Relaxed point defects in Ba3TiO5 (I4/mcm)

Each is one defect in a periodic cell, named by the atoms that it adds and removes. Nearby atoms may have rearranged, and its site needn't be the most stable one. Unless it was free, the lattice is the bulk crystal's, which may come from another functional.

One interstitial Ag atom (AgBa24O40Ti8, net moment 1 μB), relaxed in r2SCAN with the lattice free:
73
Lattice="7.6089 7.5227 0.0345 7.6519 -7.5655 -0.0307 -0.0652 22.5771 -11.5335" pbc="T T T"
O 3.673 18.81 -11.451
O 11.345 18.689 -11.449
Ba 5.316 21.022 -11.39
Ba 12.954 21.013 -11.379
Ba 9.798 23.981 -11.415
Ba 2.141 24.005 -11.336
O 7.022 19.269 -10.205
O 6.958 26.78 -10.142
O 4.472 16.039 -9.957
O 4.704 23.411 -9.81
O 9.848 21.973 -9.67
O 10.024 14.139 -9.619
O 1.368 17.438 -9.003
O 8.865 17.299 -8.938
Ba 11.907 18.269 -8.908
Ba 3.852 18.496 -8.764
Ti 7.736 11.088 -8.651
Ti 11.45 14.744 -8.685
Ti 3.808 14.88 -8.722
Ti 7.5 18.47 -8.637
O 5.172 13.654 -8.518
Ba 7.613 14.872 -8.533
Ba 7.419 22.615 -8.528
Ag 9.776 20.219 -8.308
O 4.962 20.964 -8.298
O 6.174 17.501 -7.915
O 6.5 10.138 -7.707
O 8.357 12.336 -7.491
O 7.939 19.636 -7.275
O 11.007 15.599 -7.136
O 3.375 15.656 -7.138
Ba 5.931 12.721 -5.963
O 7.544 7.491 -5.941
Ba 9.185 9.778 -5.932
Ba 13.548 12.71 -5.869
Ba 9.249 17.372 -5.94
O 7.503 14.997 -5.822
Ba 13.002 9.004 -5.593
Ba 9.809 13.61 -5.575
Ba 9.792 6.133 -5.454
Ba 5.359 9.021 -5.496
O 11.324 11.244 -5.55
O 3.801 11.201 -5.408
O 7.209 3.196 -4.487
O 7.159 10.744 -4.441
O 4.56 6.494 -4.037
O 12.179 6.482 -4.043
O 2.445 8.395 -3.818
O 10.053 8.375 -3.813
O 1.294 5.245 -3.159
O 8.913 5.259 -3.104
Ba 7.692 0.166 -2.95
Ti 7.676 3.927 -2.885
Ba 3.826 3.979 -2.886
Ba 11.492 3.952 -2.871
Ti 3.82 7.678 -2.882
Ti 11.461 7.692 -2.89
Ba 7.659 7.738 -2.769
Ti 7.66 11.46 -2.841
O 5.091 1.484 -2.675
O 5.069 8.982 -2.562
O 6.27 4.618 -1.971
O 13.924 4.603 -1.948
O 0.778 2.721 -1.728
O 8.392 2.713 -1.745
O 10.961 -0.66 -1.346
O 3.343 -0.54 -1.323
O 7.521 -0.056 -0.275
Ba 6.094 2.247 -0.316
Ba 6.05 -5.25 -0.225
Ba 9.14 -2.263 -0.168
O 7.53 7.498 -0.161
Ba 9.16 5.253 -0.12

One Ti vacancy (Ba24O40Ti7), relaxed in r2SCAN:
71
Lattice="-7.3098 -7.3098 0 7.3098 -7.3098 0 0 -14.6196 11.8945" pbc="T T T"
Ba 1.36 -9.546 0.026
Ba 5.016 -8.626 0.043
Ba 2.349 -5.906 0.015
Ba 1.358 -2.307 0.072
O 0.033 -14.618 0.397
O 0.033 -7.213 0.403
O 1.046 -11.691 1.596
O -0.794 -10.11 1.637
O -2.813 -13.57 1.844
O 6.138 -10.185 1.808
O -4.345 -8.589 1.828
O -2.766 -6.209 1.835
O 1.225 -4.461 1.963
O 2.665 -8.573 2.15
O -0.133 -11.228 2.334
Ba 3.699 -11.055 2.915
Ti -3.627 -7.367 2.936
Ba 0.004 -7.181 2.939
Ti 0.016 -18.191 2.988
Ti -3.665 -14.648 3.048
Ba -0.115 -14.299 3.057
Ba -3.378 -11.045 3.085
O 2.497 -13.775 3.985
O -2.443 -8.176 4.046
O 0.723 -16.942 4.084
O -2.453 -15.422 4.131
O 6.46 -12.043 4.1
O -4.749 -13.725 4.154
O -0.941 -12.003 4.625
O 3.525 -10.908 5.448
O -3.786 -10.903 5.638
Ba -1.34 -16.934 5.948
Ba 2.29 -15.928 5.932
Ba 4.984 -13.306 5.918
Ba 1.259 -12.345 5.922
Ba -1.383 -9.753 5.919
Ba 1.323 -19.581 5.952
Ba -4.944 -15.936 6.012
O 0.031 -21.998 6.136
Ba -2.35 -13.304 6.052
O -0.013 -14.659 6.392
O -6.198 -17.439 7.737
O -1.145 -19.168 7.805
O 1.113 -17.391 7.827
O -2.916 -15.842 7.817
O 4.529 -15.776 7.816
O 2.853 -13.458 7.809
O 2.7 -20.814 7.872
O -1.25 -11.784 7.958
Ba 0.014 -21.92 8.836
Ti 0.002 -25.556 8.935
Ti -3.632 -21.935 8.919
Ti 3.626 -21.948 8.947
Ti -0.023 -18.264 8.928
Ba 3.605 -18.252 8.947
Ba 0.014 -14.633 8.939
Ba -3.687 -18.298 8.982
O -0.754 -24.342 10.048
O 2.469 -22.769 10.049
O -2.479 -21.093 10.039
O -6.414 -19.414 10.005
O 0.869 -19.38 10.043
O -0.896 -17.122 10.035
O 2.519 -15.465 10.046
O 4.813 -21.138 10.053
O 3.705 -18.272 11.537
O -3.653 -18.286 11.588
Ba -1.292 -26.92 11.882
Ba -2.271 -23.253 11.873
Ba -4.98 -20.606 11.864
Ba -1.31 -19.583 11.87

F in place of one O atom (Ba24FO39Ti8, charge +1), loosely relaxed in r2SCAN:
72
Lattice="-7.3098 -7.3098 0 7.3098 -7.3098 0 0 0 11.8945" pbc="T T T"
O -3.652 -10.958 0.018
Ba -2.35 -8.577 0
O 0.002 -7.304 0
O -3.652 -3.652 0.006
O 0.949 -12.046 1.829
O -4.749 -8.239 1.826
O 4.751 -6.367 1.828
O -0.936 -2.552 1.83
O -1.028 -9.951 1.855
O 2.648 -8.336 1.853
O -2.646 -6.268 1.855
O 1.034 -4.657 1.855
Ti -3.679 -7.288 2.95
Ba -3.651 -10.96 3.016
Ti -0.009 -10.981 2.951
Ba 3.654 -10.955 3.021
Ba 0.002 -7.301 2.981
Ti 3.679 -7.318 2.951
Ti 0.017 -3.624 2.951
Ba 0.005 -14.608 3.147
O 1.043 -9.978 4.046
O -2.677 -8.346 4.041
O 2.678 -6.26 4.043
O -1.041 -4.625 4.043
O -1.036 -11.97 4.078
O 4.668 -8.342 4.081
O -4.661 -6.262 4.083
O 1.043 -2.636 4.079
O 0 -14.614 5.892
Ba -1.294 -9.654 5.929
Ba 2.354 -8.6 5.932
O 0.003 -7.303 5.894
Ba -2.344 -6.006 5.932
Ba 4.929 -5.995 5.949
Ba 1.296 -4.95 5.932
Ba 1.306 -12.231 5.95
O -3.653 -10.956 5.961
O 3.656 -10.961 5.96
Ba -4.929 -8.609 5.951
Ba -1.305 -2.379 5.952
O -1.017 -11.983 7.812
O 1.02 -9.942 7.823
O -2.634 -8.314 7.816
O 4.684 -8.32 7.814
O -4.683 -6.285 7.818
O 2.636 -6.29 7.819
O -1.018 -4.664 7.822
O 1.022 -2.624 7.814
Ba 0.002 -14.612 8.8
Ba -3.654 -10.959 8.877
Ti -0.005 -10.963 8.926
Ba 3.658 -10.953 8.874
Ti -3.657 -7.298 8.926
Ba 0.003 -7.3 8.905
Ti 3.659 -7.31 8.925
Ti 0.009 -3.645 8.926
O 0.984 -12 10.042
O -1.036 -9.946 10.027
O -4.683 -8.3 10.04
O 2.646 -8.339 10.032
O -2.643 -6.268 10.031
O 4.691 -6.311 10.039
O 1.039 -4.66 10.029
O -0.986 -2.61 10.04
F 0.001 -14.616 11.675
Ba -1.363 -12.202 11.887
Ba 1.273 -9.657 11.893
Ba 4.904 -8.67 11.885
Ba 2.352 -6.029 11.893
Ba -4.902 -5.939 11.885
Ba -1.264 -4.948 11.893
Ba 1.364 -2.405 11.886

F in place of one O atom (Ba24FO39Ti8, charge -1), loosely relaxed in r2SCAN:
72
Lattice="-7.3098 -7.3098 0 7.3098 -7.3098 0 0 0 11.8945" pbc="T T T"
Ba 4.945 -8.622 0.012
Ba -4.959 -5.953 0.018
Ba 1.305 -2.332 0.014
O -7.29 -7.311 0.285
O -0.024 -7.293 0.276
O -1.371 -10.305 1.694
O 1.28 -11.665 1.804
O -4.512 -8.453 1.843
O 2.727 -8.441 1.914
O -2.769 -6.158 1.865
O 4.536 -6.221 1.855
O 1.12 -4.533 1.853
O -1.16 -2.776 1.858
Ti -0.118 -11.006 2.804
Ba -0.085 -14.483 2.947
Ba 0.031 -7.271 2.915
Ba 3.628 -10.956 3.016
Ti -3.649 -7.313 2.958
Ti 3.645 -7.313 2.996
Ba 3.663 -3.685 3.01
Ti -0.006 -3.636 2.97
O -2.502 -8.197 4.063
O 4.773 -8.204 4.116
O -4.796 -6.424 4.061
O 2.52 -6.392 4.093
O -0.885 -4.757 4.102
O 0.893 -2.509 4.074
O -0.929 -11.856 4.311
F 1.182 -10.152 4.389
O -3.599 -3.671 5.731
O 3.609 -3.628 5.727
Ba -1.296 -9.66 5.938
Ba -4.966 -8.609 5.937
Ba -2.333 -6.006 5.941
Ba 4.974 -5.966 5.945
Ba -1.289 -2.348 5.944
Ba 1.309 -12.291 5.962
Ba 2.414 -8.599 6.01
Ba 1.302 -4.955 5.953
O 0.043 -7.331 6.185
O 7.295 -7.316 6.246
O -1.125 -11.855 7.823
O 1.129 -10.058 7.798
O 4.536 -8.482 7.827
O -2.751 -8.434 7.819
O -4.54 -6.193 7.807
O 2.771 -6.194 7.801
O -1.111 -4.564 7.806
O 1.122 -2.748 7.822
Ba -3.655 -10.962 8.895
Ti 0.012 -10.959 8.917
Ti -3.652 -7.308 8.924
Ba -0.004 -7.319 8.909
Ti 3.655 -7.326 8.921
Ba -3.656 -3.677 8.916
Ti 0.001 -3.658 8.925
Ba 0.003 -0.002 8.913
O 0.927 -12.095 9.999
O -0.886 -9.826 10.015
O -4.789 -8.188 10.035
O 2.505 -8.172 10.036
O 4.804 -6.467 10.016
O -2.521 -6.396 10.014
O 0.876 -4.814 10.014
O -0.882 -2.526 10.041
O 3.592 -3.675 11.503
O -3.625 -3.633 11.555
Ba -1.302 -12.293 11.834
Ba 1.286 -9.649 11.893
Ba -2.369 -8.647 11.875
Ba 2.355 -5.989 11.881
Ba -1.315 -4.956 11.891

F in place of one O atom (Ba24FO39Ti8, atomic moments summing to 0.7 μB), loosely relaxed in r2SCAN:
72
Lattice="-7.3098 -7.3098 0 7.3098 -7.3098 0 0 0 11.8945" pbc="T T T"
Ba 4.965 -8.619 0.017
Ba -4.961 -5.985 0
Ba 1.309 -2.334 0.01
O -7.294 -7.299 0.339
O -0.015 -7.318 0.329
O -1.317 -10.255 1.716
O 1.218 -11.75 1.832
O -4.495 -8.475 1.852
O 2.738 -8.482 1.948
O -2.779 -6.161 1.858
O 4.533 -6.2 1.862
O 1.126 -4.546 1.872
O -1.155 -2.788 1.859
Ti -0.071 -10.949 2.845
Ba -0.023 -14.559 2.981
Ti -3.635 -7.325 2.958
Ti 3.654 -7.315 2.996
Ba 0.02 -7.239 2.951
Ba -3.624 -3.677 2.979
Ba 3.651 -3.678 2.994
Ti -0.002 -3.639 2.972
O -2.452 -8.183 4.043
O 4.805 -8.168 4.11
O -4.781 -6.457 4.075
O 2.524 -6.412 4.096
O -0.873 -4.775 4.093
O 0.868 -2.48 4.065
O -0.888 -11.915 4.253
F 1.003 -9.989 4.338
O -3.645 -3.653 5.64
O 3.617 -3.628 5.677
Ba 1.317 -12.28 5.947
Ba -4.971 -8.613 5.946
Ba -2.339 -6.001 5.938
Ba 4.979 -5.965 5.948
Ba -1.304 -2.344 5.948
Ba -1.333 -9.667 5.964
Ba 2.404 -8.584 6.014
Ba 1.31 -4.955 5.957
O 0.026 -7.33 6.201
O 7.304 -7.309 6.25
O -1.152 -11.836 7.828
O 1.146 -10.089 7.793
O 4.514 -8.494 7.831
O -2.775 -8.449 7.814
O -4.525 -6.175 7.799
O 2.793 -6.179 7.794
O -1.141 -4.53 7.804
O 1.131 -2.769 7.816
Ti 0.008 -10.961 8.911
Ba -7.3 -7.317 8.902
Ti -3.656 -7.307 8.919
Ba -0.006 -7.311 8.89
Ti 3.657 -7.318 8.919
Ba -3.659 -3.675 8.921
Ti -0.004 -3.657 8.923
Ba 3.645 -3.646 8.887
O 0.889 -12.11 10.011
O -0.857 -9.811 10.018
O -4.803 -8.174 10.031
O 2.494 -8.152 10.036
O 4.819 -6.472 10.018
O -2.509 -6.421 10.014
O 0.864 -4.822 10.01
O -0.864 -2.518 10.049
O 3.61 -3.678 11.518
O -3.64 -3.641 11.577
Ba -1.33 -12.297 11.835
Ba 1.313 -9.642 11.879
Ba -2.366 -8.635 11.866
Ba 2.336 -5.993 11.893
Ba -1.306 -4.968 11.887
